Relaxed surfaces of AgTaO3 (R-3)

Miller indices refer to the conventional cell with roughly a = 5.3 Å, c = 16.7 Å. A slab's termination, or an adsorbate's site, needn't be the most stable one. Unless it was free, the lattice is the bulk crystal's, which may come from another functional.

A (0001) slab (6 Ag, 18 O and 6 Ta atoms), relaxed in r2SCAN:
30
Lattice="5.3544 0 0 -2.6772 4.637 0 0 0 30.4416" pbc="T T F"
Ag 0 0 7.85
O 2.123 0.033 8.623
O 4.264 1.822 8.623
O 1.644 2.782 8.623
Ta 0 3.091 9.584
Ta 2.677 1.546 9.887
O 1.016 1.825 10.849
O -1.604 2.845 10.849
O 0.589 4.604 10.849
Ag 0 0 12.044
Ag 0 3.091 12.925
O 1.588 0.248 14.109
O 4.346 1.251 14.109
O 2.098 3.138 14.109
Ta 2.677 1.546 15.02
Ta 0 0 15.421
O 3.685 0.295 16.332
O 1.09 1.298 16.332
O 3.257 3.044 16.332
Ag 0 3.091 17.517
Ag 2.677 1.546 18.398
O -0.589 1.579 19.593
O 1.604 3.338 19.593
O -1.016 4.357 19.593
Ta 0 0 20.555
Ta 0 3.091 20.857
O 0.554 1.512 21.819
O -1.644 3.401 21.819
O 1.09 4.361 21.819
Ag 2.677 1.546 22.591

A (3-1-27) slab (16 Ag, 48 O and 16 Ta atoms), relaxed in r2SCAN:
80
Lattice="9.8423 0 0 0.3526 9.836 0 0 0 26.0726" pbc="T T F"
O 7.93 1.571 7.18
O 5.493 7.171 7.166
O 8.446 8.003 7.291
Ag 4.216 5.642 7.718
O 0.789 9.652 7.755
Ag 7.551 3.507 7.884
Ta 8.296 0.034 8.037
Ta 6.929 7.384 8.232
O 2.874 4.22 8.486
O 7.308 5.482 8.726
O 6.901 9.317 8.727
O 3.03 0.661 9.095
O 5.072 2.566 9.303
Ta 1.162 0.156 9.44
Ta 3.111 2.622 9.44
O 1.178 2.202 9.468
Ag 9.88 3.954 9.546
Ag 2.15 6.088 9.487
O 8.978 0.374 9.812
O 1.839 8.189 10.068
Ag 5.049 9.251 10.238
O 6.659 7.328 10.26
O 9.216 5.674 10.605
O 7.397 3.495 10.773
Ta 7.14 5.566 10.79
Ta 5.614 2.923 11.115
O 3.451 2.931 11.247
O 5.371 4.937 11.188
Ag 7.976 9.1 11.507
O 1.215 0.35 11.559
O 5.926 1.077 11.615
Ag 9.231 2.09 11.736
O 1.828 6.318 12.056
O 3.866 8.315 12.067
Ta 1.832 8.389 12.147
Ta 9.815 5.921 12.434
O 9.794 7.948 12.481
O 7.739 5.943 12.574
O 0.285 4.061 12.912
Ag 3.672 5.062 12.95
Ag 2.154 2.015 13.123
O 5.541 3.017 13.161
O 7.929 1.135 13.499
Ta 5.853 1.157 13.638
O 6.226 8.966 13.592
Ta 4.346 8.525 13.926
O 3.998 0.76 14.017
O 2.312 8.599 14.005
Ag 6.437 4.988 14.337
O 9.742 6.001 14.458
O 4.611 6.728 14.513
Ag 8.045 7.813 14.566
O 2.374 4.147 14.826
O 0.455 2.141 14.885
Ta 0.212 4.155 14.958
Ta 8.528 1.512 15.283
O 8.271 3.583 15.299
O 6.452 1.404 15.467
Ag 1.13 7.663 15.835
O 9.362 9.586 15.813
O 4.34 8.725 16.005
O 6.69 6.704 16.261
Ag 5.788 3.124 16.526
Ag 3.676 0.99 16.585
Ta 2.715 4.456 16.633
O 4.648 4.876 16.605
Ta 4.664 6.922 16.632
O 0.753 4.512 16.77
O 2.795 6.417 16.978
O 8.36 1.596 17.346
O 9.12 7.597 17.346
O 2.952 2.858 17.587
Ta 9.092 9.53 17.84
Ta 7.372 7.044 18.035
Ag 8.117 3.571 18.188
O 5.39 7.262 18.317
Ag 1.61 1.436 18.355
O 7.575 8.911 18.781
O 7.738 5.507 18.893
O 0.685 9.743 18.906

A (01-12) slab (6 Ag, 18 O and 6 Ta atoms), relaxed in r2SCAN:
30
Lattice="5.3544 0 0 0 6.2875 0 0 0 25.8391" pbc="T T F"
O 0.325 3.597 6.885
Ag 1.069 5.504 7.308
O 1.567 1.183 7.97
Ta 0.094 2.492 8.3
O 4.269 0.877 8.529
O 3.844 3.259 9.132
Ta 2.774 1.652 9.522
O 1.201 2.88 9.808
Ag 5.203 5.26 9.822
O 2.048 6.184 10.315
O 3.374 1.687 11.381
O 4.321 5.219 11.996
Ag 5.324 2.863 12.068
Ta 2.669 6.212 12.131
O 1.56 4.775 12.856
O 1.117 0.961 12.983
Ta 0.008 5.811 13.709
O 3.71 0.517 13.843
Ag 2.708 2.873 13.771
O 4.657 4.048 14.458
O 0.629 5.839 15.524
Ag 2.829 0.475 16.017
O 1.476 2.855 16.031
Ta 5.257 4.084 16.317
O 4.187 2.476 16.707
O 3.763 4.858 17.31
Ta 2.583 3.244 17.54
O 1.11 4.552 17.869
Ag 1.609 0.231 18.531
O 2.352 2.139 18.954

A (10-17) slab (10 Ag, 30 O and 10 Ta atoms), relaxed in r2SCAN:
50
Lattice="5.3544 0 0 -2.6772 12.1261 0 0 0 25.7322" pbc="T T F"
O -1.56 9.644 7.744
O 0.999 10.433 7.937
Ag 2.704 0.403 8.089
O 0.495 0.236 8.647
O -0.417 7.177 8.814
Ta -0.107 8.978 8.905
Ta 2.615 10.512 8.961
O 3.705 2.015 9.364
Ag 0.162 5.133 9.605
Ag 2.751 6.816 9.724
O 1.656 8.905 9.78
O 0.944 2.97 9.877
O -1.143 9.809 10.233
Ta -0.049 1.204 10.372
O 3.217 4.615 10.74
O 2.006 11.503 10.664
Ta 2.64 2.774 10.792
O 1.627 1.044 11.323
O 1.086 6.161 11.648
O 4.222 1.914 11.812
Ag 0.039 11.053 11.951
O 3.69 7.02 12.134
Ag 2.64 9.255 12.118
O 2.117 3.447 12.667
Ta 2.679 5.294 12.655
Ta -0.002 6.832 13.077
O 0.56 8.679 13.066
Ag 0.038 2.871 13.614
O -1.013 5.106 13.598
Ag 2.638 1.073 13.781
O -1.545 10.213 13.92
O 1.591 5.965 14.084
O 1.051 11.082 14.41
Ta 0.037 9.352 14.94
O -0.54 7.511 14.992
O 0.672 0.623 15.068
Ta 2.726 10.922 15.36
O 3.82 2.317 15.499
O 1.733 9.156 15.855
O 1.021 3.221 15.952
Ag -0.074 5.31 16.008
Ag 2.515 6.993 16.127
O -1.028 10.111 16.368
Ta 0.062 1.614 16.771
Ta 2.784 3.148 16.827
O 3.094 4.95 16.918
O 2.183 11.89 17.085
Ag -0.027 11.723 17.643
O 1.678 1.693 17.795
O 4.237 2.482 17.988

A (2-1-13) slab (10 Ag, 30 O and 10 Ta atoms), relaxed in r2SCAN:
50
Lattice="6.2875 0 0 2.2798 8.9894 0 0 0 26.5371" pbc="T T F"
O 0.801 0.357 7.089
Ag 2.382 7.403 7.302
O 1.539 5.466 7.585
O 3.123 2.403 8.076
Ag 6.181 6.746 8.319
Ta 1.726 1.105 8.447
Ta 2.221 4.099 8.637
O 0.734 2.841 8.698
O 4.053 4.891 8.904
O 5.102 8.548 8.949
Ag 5.074 1.903 9.778
O 1.175 0.825 10.329
O 2.158 4.447 10.492
Ta 4.075 5.284 10.783
O 5.557 6.538 10.835
O 3.107 7.057 10.845
Ta 4.553 8.314 10.929
O 4.078 0.337 11.242
O 5.038 3.732 11.392
Ag 1.084 2.806 11.885
Ag 7.461 6.136 12.258
O 3.533 5.179 12.78
O 4.531 8.644 12.817
Ta 4.081 0.574 13.138
O 3.044 2.353 13.214
O 5.523 1.853 13.323
Ta 4.486 3.632 13.399
O 6.316 4.551 13.72
O 7.315 8.016 13.757
Ag 3.387 7.059 14.279
Ag 1.196 1.4 14.652
O 3.529 0.473 15.146
O 4.49 3.869 15.295
Ta 6.294 4.881 15.608
O 7.74 6.138 15.692
O 5.29 6.657 15.702
Ta 6.772 7.911 15.754
O 2.401 8.748 16.045
O 1.104 3.381 16.209
Ag 3.493 2.303 16.759
O 5.745 4.647 17.588
O 6.794 8.304 17.633
O 1.546 1.365 17.839
Ta 0.059 0.106 17.9
Ta 6.841 3.1 18.09
Ag 4.666 6.449 18.218
O 5.444 1.802 18.461
O 3.021 7.729 18.952
Ag 2.177 5.792 19.235
O 1.479 3.849 19.448

A (11-20) slab (8 Ag, 24 O and 8 Ta atoms), relaxed in r2SCAN with the first 16 atoms held:
40
Lattice="6.2875 0 0 1.7278 8.0757 0 0 0 25.1116" pbc="T T F"
O 6.205 3.451 10.64
Ag 5.143 1.129 11.217
Ta 1.796 2.789 11.217
Ta 6.219 5.287 11.217
Ag 2.872 6.947 11.217
O 1.81 4.625 11.794
O 6.746 7.019 12.227
O 3.23 2.111 12.307
O 0.778 1.927 12.804
O 5.277 5.095 12.884
O 3.925 7.488 13.317
Ta 2.212 1.249 13.894
Ag 5.152 2.909 13.894
Ag 2.863 5.167 13.894
Ta 5.804 6.827 13.894
O 4.09 0.587 14.471
Ag 6.851 3.916 7.106
O 5.98 5.8 7.08
O 1.475 2.063 7.175
O 3.715 7.36 8.216
O 4.099 0.61 8.583
Ta 2.209 1.204 8.578
Ta 5.592 6.76 8.557
Ag 2.696 5.158 8.715
O 2.76 2.934 9.555
O 7.126 6.278 9.686
O 4.714 5.826 10.095
O 1.208 1.07 10.217
O 2.799 2.968 14.894
O 7.309 6.287 15.017
O 4.897 5.836 15.426
O 1.248 1.104 15.557
Ag 3.04 6.956 16.396
Ta 1.799 2.833 16.534
O 6.197 3.428 16.528
Ta 6.431 5.354 16.554
O 2.02 4.753 16.896
O 2.533 1.975 17.936
Ag 3.445 0.122 18.005
O 6.043 6.314 18.032

A (2-1-16) slab (12 Ag, 36 O and 12 Ta atoms), relaxed in r2SCAN:
60
Lattice="8.2584 0 0 -3.4715 8.5998 0 0 0 25.2008" pbc="T T F"
O 7.336 0.156 6.677
O -0.244 3.271 6.962
Ag 4.427 6.777 6.952
O 4.93 4.724 7.272
Ta -0.281 1.494 7.704
O -0.689 5.921 7.718
O 1.599 1.067 7.814
Ag 3.992 1.805 7.762
Ta -1.662 4.218 7.94
O 6.169 2.307 8.341
Ag 3.144 4.881 8.578
O 0.117 8.346 9.303
Ta -0.315 6.473 9.508
O -0.095 1.151 9.652
O 2.793 2.471 9.694
O 1.483 5.777 9.68
Ta 1.789 0.62 9.802
O -1.369 4.636 9.76
O -2.075 7.354 9.991
Ag 5.739 0.628 10.114
O 3.511 4.785 11.277
Ag -0.83 2.957 11.366
Ta 3.092 2.912 11.529
O 2.075 1.094 11.64
O 4.927 2.31 11.648
O -0.075 6.314 11.56
O 2.69 7.496 11.605
Ta 1.738 5.695 11.747
Ag 5.647 5.711 11.924
O 1.309 3.806 12.009
O 6.95 1.195 13.192
Ag -0.86 7.889 13.277
Ta 3.049 7.905 13.453
O 3.332 2.691 13.553
O 6.183 3.906 13.561
O 2.096 6.105 13.596
O 4.862 7.286 13.64
Ta 5.166 2.088 13.672
Ag 0.83 2.043 13.835
O 4.748 0.215 13.923
Ag 2.519 4.373 15.087
O -1.397 6.246 15.209
O 1.369 0.365 15.441
Ta 6.47 4.381 15.399
O 5.465 2.53 15.506
O 0.095 3.849 15.549
O 3.304 7.823 15.521
Ta 5.102 7.127 15.693
O 4.67 5.255 15.897
Ag 5.114 0.12 16.623
O 2.089 2.693 16.86
Ta 1.662 0.783 17.261
Ag 4.267 3.195 17.438
O 6.659 3.933 17.387
Ta 0.281 3.507 17.497
O -2.782 7.679 17.483
O 3.329 0.276 17.929
O 0.244 1.73 18.239
Ag 0.36 6.823 18.249
O 0.923 4.844 18.524

A (02-27) slab (14 Ag, 42 O and 14 Ta atoms), relaxed in r2SCAN:
70
Lattice="5.3544 0 0 2.6772 15.3939 0 0 0 27.0374" pbc="T T F"
O 3.075 12.412 7.073
O 4.492 9.928 7.5
O 1.798 9.328 7.961
Ag 3.802 14.132 7.972
Ta 2.961 10.937 8.12
O 5.59 3.004 8.684
Ag 2.77 7.443 8.808
Ta 5.601 9.865 9.07
O 1.571 0.451 9.152
O 6.683 11.463 9.182
O 4.955 7.896 9.329
Ag 1.051 4.698 9.564
O 6.923 15.384 9.605
Ta 5.421 1.581 9.794
O 3.994 10.905 9.752
Ag 2.555 13.191 10.316
O 1.667 6.434 10.644
Ta 2.757 0.48 10.79
O 3.842 2.118 10.847
O 6.08 9.378 10.972
O 4.718 13.972 11.065
Ta 5.389 7.531 11.171
O 1.176 1.579 11.369
O 4.318 5.852 11.409
Ag 2.751 10.323 11.805
Ag 5.218 3.754 12.061
O 3.777 8.169 12.15
Ta 2.754 6.484 12.439
O 7.004 12.591 12.412
O 3.357 0.01 12.585
O 1.979 4.641 12.809
Ta 5.351 13.491 12.814
O 6.477 7.475 12.867
O 4.243 11.917 13.123
Ag 5.414 9.859 13.484
Ag 5.295 0.922 13.553
O 3.788 14.258 13.914
O 4.231 3.307 14.17
O 3.375 6.141 14.228
Ta 2.681 12.685 14.223
O 1.997 10.772 14.452
Ta 2.6 4.298 14.599
O 6.382 13.585 14.625
O 1.578 2.613 14.887
Ag 5.491 7.028 14.977
Ag 2.603 0.459 15.233
O 1.036 4.93 15.629
O 4.178 9.203 15.668
Ta 5.32 3.251 15.866
O 3.314 12.204 15.972
O 4.629 1.404 16.065
O 1.512 8.663 16.19
Ta 2.597 10.302 16.248
O 3.687 4.348 16.394
Ag 5.476 12.984 16.721
Ta 5.288 9.201 17.243
O 4.037 15.271 17.286
O 6.463 10.792 17.432
Ag 4.303 6.084 17.473
O 5.754 2.886 17.708
O 3.784 10.331 17.886
O 6.703 14.712 17.855
Ta 5.108 0.917 17.967
Ag 2.585 3.339 18.229
O 5.119 7.778 18.354
Ta 5.07 15.239 18.917
O 3.556 1.454 19.077
Ag 4.23 12.044 19.066
O 0.862 0.854 19.538
O 4.957 13.764 19.964
